Relaxed point defects in In3GaSb4 (I-42m)

Each is one defect in a periodic cell, named by the atoms that it adds and removes. Nearby atoms may have rearranged, and its site needn't be the most stable one. Unless it was free, the lattice is the bulk crystal's, which may come from another functional.

One interstitial C atom (CGa6In18Sb24, charge +1, atomic moments summing to 0.5 μB), loosely relaxed in r2SCAN+rVV10:
49
Lattice="3.2096 -9.6289 -6.4066 3.2096 9.6289 -6.4066 9.6289 -3.2096 6.4066" pbc="T T T"
In 6.453 -3.332 -9.728
In 9.399 0.065 -9.412
Sb 4.729 -1.813 -8.116
Sb 4.846 5.079 -7.994
Sb 7.914 -4.91 -7.925
Sb 11.201 -1.491 -7.906
Sb 7.819 1.9 -7.819
Ga 6.404 -6.503 -6.415
In 9.691 -3.345 -6.415
Ga 6.381 -0.804 -6.428
Ga 12.777 -0.03 -6.361
C 6.455 1.116 -6.407
Sb 5.045 1.894 -5.042
Sb 11.351 -4.959 -4.851
Sb 4.892 -4.909 -4.916
Sb 14.407 -1.532 -4.903
Sb 7.987 5.04 -4.857
Sb 7.842 -8.007 -4.77
Sb 11.318 1.566 -4.82
Sb 4.863 8.004 -4.843
Sb 8.057 -1.789 -4.742
In 3.451 0.044 -3.438
In 3.083 -6.248 -3.269
In 9.629 -6.482 -3.223
In 12.865 -3.196 -3.25
In 9.575 0.051 -3.227
In 6.396 -3.357 -3.109
In 6.518 3.375 -3.15
Sb 1.801 1.613 -1.688
Sb 11.094 -8.221 -1.57
Sb 11.167 -1.657 -1.641
Sb 4.779 -1.641 -1.599
Sb 11.099 4.836 -1.565
Sb 8.189 -4.774 -1.523
Sb 8.068 1.699 -1.534
In 12.783 0.119 -0.182
In 0.052 0.026 -0.083
In 12.714 -6.557 -0.009
Ga 9.678 -3.158 -0.037
Ga 3.217 -3.096 -0.003
In 6.374 0.029 0.038
Ga 9.655 3.213 -0.03
In 6.508 -6.286 0.121
Sb 11.22 -4.685 1.476
Sb 8.125 -1.641 1.498
Sb 11.132 1.631 1.479
In 9.593 -6.246 3.168
In 6.402 -3.042 3.217
In 9.66 -0.035 3.206

One interstitial C atom (CGa16In48Sb64), loosely relaxed in r2SCAN+rVV10:
129
Lattice="0 -12.8386 -12.8131 -12.8386 0 -12.8131 12.8386 0 -12.8131" pbc="T T T"
In -0.058 -9.673 -35.212
Sb 1.539 -11.313 -33.582
In -3.25 -9.644 -31.993
In 3.212 -9.634 -32.022
Ga -0.05 -6.435 -31.993
Sb -1.53 -11.323 -30.491
Sb 4.886 -11.316 -30.48
Sb 1.529 -7.952 -30.484
In 3.116 -12.797 -28.864
In -9.591 -12.83 -28.842
In -0.038 -9.601 -28.834
Sb -4.743 -11.154 -27.171
Sb 1.635 -11.133 -27.158
Sb 8.101 -11.141 -27.18
Sb -1.697 -8.054 -27.161
Sb 4.766 -8.11 -27.165
Sb 1.747 -4.76 -27.207
In 6.358 -12.804 -25.707
In 0.213 -6.577 -25.686
In -12.762 -12.809 -25.598
In -6.411 -12.836 -25.613
In -0.011 -12.834 -25.601
Ga -9.658 -9.655 -25.614
Ga 3.262 -9.682 -25.637
Ga -3.211 -9.62 -25.637
In 6.435 -6.431 -25.608
Ga -2.532 -3.371 -25.486
Sb 4.76 -11.178 -24.06
Sb 11.128 -11.211 -24.09
Sb -8.064 -11.128 -24.074
Sb -1.691 -11.14 -24.073
Sb 8.109 -8.109 -24.062
Sb -4.737 -8.049 -24.124
Sb 4.762 -4.737 -24.072
Sb 1.769 -1.656 -24.075
Sb 1.784 -8.193 -24.034
Sb -1.188 -4.906 -23.921
In -3.215 -6.286 -22.556
In -9.569 -12.81 -22.409
In -3.215 -12.828 -22.421
In 3.174 -12.815 -22.414
In 6.449 -9.658 -22.396
In -6.383 -9.58 -22.434
In -0.039 -9.591 -22.402
In 3.261 -6.433 -22.411
In 9.626 -6.415 -22.407
In 6.431 -3.205 -22.403
In 0.243 -3.167 -22.28
Sb 8.016 -11.4 -20.83
Sb -4.875 -11.273 -20.768
Sb 1.508 -11.269 -20.758
Sb -7.964 -7.954 -20.774
Sb -1.603 -7.887 -20.81
Sb -4.885 -4.846 -20.814
Sb -1.547 -1.572 -20.813
Sb 4.928 -7.971 -20.735
Sb 11.273 -7.972 -20.734
Sb 1.649 -4.931 -20.662
Sb 7.961 -4.878 -20.738
Sb 4.906 -1.53 -20.737
Ga -6.388 -6.42 -19.288
Ga -0.037 -0.005 -19.282
Ga -6.405 -12.805 -19.236
Ga -0.01 -12.822 -19.232
Ga 6.426 -12.824 -19.247
In -3.183 -9.613 -19.217
In 3.207 -9.62 -19.2
Ga -0.027 -6.435 -19.246
Ga 6.452 -6.429 -19.195
In -9.655 -3.233 -19.185
In -3.212 -3.219 -19.212
In 9.643 -3.208 -19.185
In 3.266 -3.198 -19.139
Sb -1.533 -11.313 -17.657
Sb 4.923 -11.285 -17.682
Sb -4.887 -7.936 -17.699
Sb 1.504 -7.945 -17.68
Sb -7.907 -4.905 -17.71
Sb -1.526 -4.893 -17.676
Sb -4.892 -1.523 -17.689
Sb 1.483 -1.525 -17.708
Sb 7.96 -1.492 -17.681
Sb 7.996 -7.867 -17.571
Sb 4.912 -4.918 -17.639
Sb 11.283 -4.884 -17.599
In -9.57 -6.444 -16.052
In 6.336 -3.097 -16.067
In -6.408 -9.62 -16.042
In -0.006 -9.626 -16.011
In 6.426 -9.597 -16.008
In -3.212 -6.419 -16.023
In 3.171 -6.414 -16.012
In -12.762 -3.21 -16.046
In -6.408 -3.216 -16.033
In -0.01 -3.203 -16.014
In -3.219 -0.002 -16.016
In 9.633 -0.008 -15.982
In 9.545 -6.211 -15.792
Sb 1.695 -11.162 -14.374
Sb -1.68 -8.09 -14.352
Sb 4.657 -8.146 -14.372
Sb -4.743 -4.749 -14.357
Sb -8.072 -1.676 -14.366
Sb 4.635 -1.631 -14.386
Sb 11.299 -1.643 -14.37
Sb 1.654 -4.738 -14.344
Sb -1.683 -1.67 -14.349
Sb 7.765 -4.574 -14.169
Ga -3.2 -9.627 -12.815
In 6.258 -6.48 -12.783
In -0.008 -6.42 -12.788
Ga -9.592 -3.221 -12.833
Ga -3.214 -3.211 -12.823
Ga 3.188 -3.214 -12.804
C 8.457 -3.752 -12.3
Sb 7.83 -1.872 -11.427
Sb -1.691 -4.733 -11.257
Sb -4.733 -1.682 -11.26
Sb 1.666 -1.679 -11.252
Sb 1.629 -8.144 -11.25
Sb 4.649 -4.764 -11.215
In 9.577 -0.212 -9.795
In 3.119 -6.451 -9.572
In -0.014 -3.206 -9.592
In 6.27 -3.2 -9.537
Sb 1.474 -4.895 -7.904
Sb -1.545 -1.524 -7.94
Sb 4.806 -1.498 -7.888
Sb 1.547 -1.498 -4.875

One interstitial C atom (CGa16In48Sb64, charge +2), loosely relaxed in r2SCAN+rVV10:
129
Lattice="0 -12.8386 -12.8131 -12.8386 0 -12.8131 12.8386 0 -12.8131" pbc="T T T"
In -0.007 -12.835 -38.425
In -3.195 -12.816 -35.211
In 3.014 -12.785 -35.033
Sb 1.348 -10.946 -33.441
C 0.003 -11.754 -32.056
Ga 6.404 -12.837 -32.03
Sb -1.369 -10.993 -30.66
Sb 4.857 -11.3 -30.498
Sb 1.541 -7.758 -30.464
In -3.009 -12.81 -29.02
In 3.18 -12.822 -28.846
In 9.608 -12.821 -28.818
In -6.395 -9.666 -28.817
In 6.394 -9.62 -28.813
In 0.11 -9.419 -28.747
Sb -4.656 -11.234 -27.261
Sb 1.655 -11.151 -27.187
Sb 8.07 -11.159 -27.159
Sb -1.729 -8.064 -27.162
Sb 4.726 -8.065 -27.175
Sb 1.654 -4.668 -27.132
Ga -3.226 -9.67 -25.664
In -6.422 -12.806 -25.62
In 0.002 -12.83 -25.609
Ga -9.622 -9.678 -25.616
Ga 3.212 -9.613 -25.644
Ga 9.608 -9.619 -25.627
In -6.427 -6.439 -25.609
In 0.014 -6.424 -25.638
Sb -1.688 -11.155 -24.09
Sb 4.735 -11.143 -24.093
Sb 11.155 -11.148 -24.072
Sb -4.765 -8.16 -24.103
Sb 1.671 -8.112 -24.095
Sb 8.094 -8.071 -24.084
Sb -1.739 -4.807 -24.139
Sb 4.715 -4.715 -24.078
Sb -8.191 -11.221 -23.995
Sb 1.649 -1.65 -24.024
In 0.027 -3.375 -22.525
In -3.22 -12.821 -22.423
In 3.213 -12.817 -22.43
In -6.452 -9.667 -22.431
In -0.005 -9.634 -22.428
In 6.429 -9.619 -22.435
In -3.236 -6.483 -22.444
In 3.225 -6.45 -22.441
Sb -1.682 -1.849 -20.894
Sb -4.909 -11.313 -20.759
Sb 1.531 -11.3 -20.77
Sb 7.969 -11.284 -20.753
Sb -1.556 -7.982 -20.768
Sb 4.891 -7.969 -20.765
Sb -7.956 -7.93 -20.798
Sb 11.24 -7.754 -20.815
Sb -4.953 -4.968 -20.809
Sb 1.531 -4.958 -20.772
Sb 7.897 -4.808 -20.755
Sb 4.819 -1.511 -20.723
In 9.558 -9.428 -19.326
Ga 6.426 -6.424 -19.252
Ga -0.014 -12.82 -19.241
Ga 6.425 -12.824 -19.236
In -3.23 -9.643 -19.201
In 3.211 -9.639 -19.211
Ga -0.013 -6.476 -19.233
Ga -6.447 -6.437 -19.212
In -3.317 -3.383 -19.182
In 3.288 -3.367 -19.239
Ga -0.025 -0.836 -19.211
In -9.573 -9.44 -19.084
Sb -1.543 -11.316 -17.671
Sb 4.902 -11.31 -17.677
Sb -4.918 -7.964 -17.672
Sb 1.519 -7.978 -17.67
Sb -1.546 -4.971 -17.665
Sb -7.907 -4.822 -17.686
Sb 11.29 -4.827 -17.661
Sb -4.84 -1.503 -17.716
Sb 7.921 -7.91 -17.638
Sb 4.925 -4.969 -17.629
Sb 7.916 -1.511 -17.65
Sb 1.64 -1.835 -17.525
In 3.201 -12.822 -16.028
In -0.017 -9.642 -16.01
In -3.24 -6.457 -15.994
In 3.215 -6.494 -15.996
In 9.615 -6.361 -16.015
In -9.569 -6.27 -15.955
In 6.396 -3.206 -16.006
In -6.378 -3.135 -16.005
In -0.041 -3.391 -15.904
Sb 1.665 -11.168 -14.352
Sb -4.751 -4.729 -14.368
Sb -1.645 -1.651 -14.403
Sb 4.717 -1.658 -14.369
Sb -8.1 -1.642 -14.357
Sb 4.762 -8.151 -14.332
Sb -1.684 -8.111 -14.343
Sb 1.714 -4.83 -14.297
Sb 8.065 -4.73 -14.338
Sb 11.142 -1.655 -14.344
Ga -3.236 -3.144 -12.876
In -6.431 -6.386 -12.8
In -0.03 -6.432 -12.776
Ga 3.213 -3.205 -12.827
Ga 9.607 -3.191 -12.825
Ga -9.628 -3.142 -12.783
In 6.405 -0.008 -12.801
Sb 1.717 -8.078 -11.29
Sb -1.686 -4.657 -11.323
Sb 4.751 -4.72 -11.281
Sb -4.75 -1.657 -11.274
Sb 1.697 -1.667 -11.28
Sb 8.109 -1.659 -11.25
In -0.135 -9.408 -9.696
In -3.294 -6.256 -9.684
In 3.206 -6.371 -9.62
In -0.009 -3.163 -9.627
In 6.42 -3.196 -9.614
In -6.475 -3.142 -9.619
Sb 1.544 -4.821 -7.974
Sb -1.549 -1.513 -7.956
Sb 4.897 -1.509 -7.965
Ga -0.015 -6.295 -6.432
In -3.232 -3.162 -6.392
In 3.218 -3.165 -6.4
Sb 1.519 -1.5 -4.874
In -0.005 -3.156 -3.197
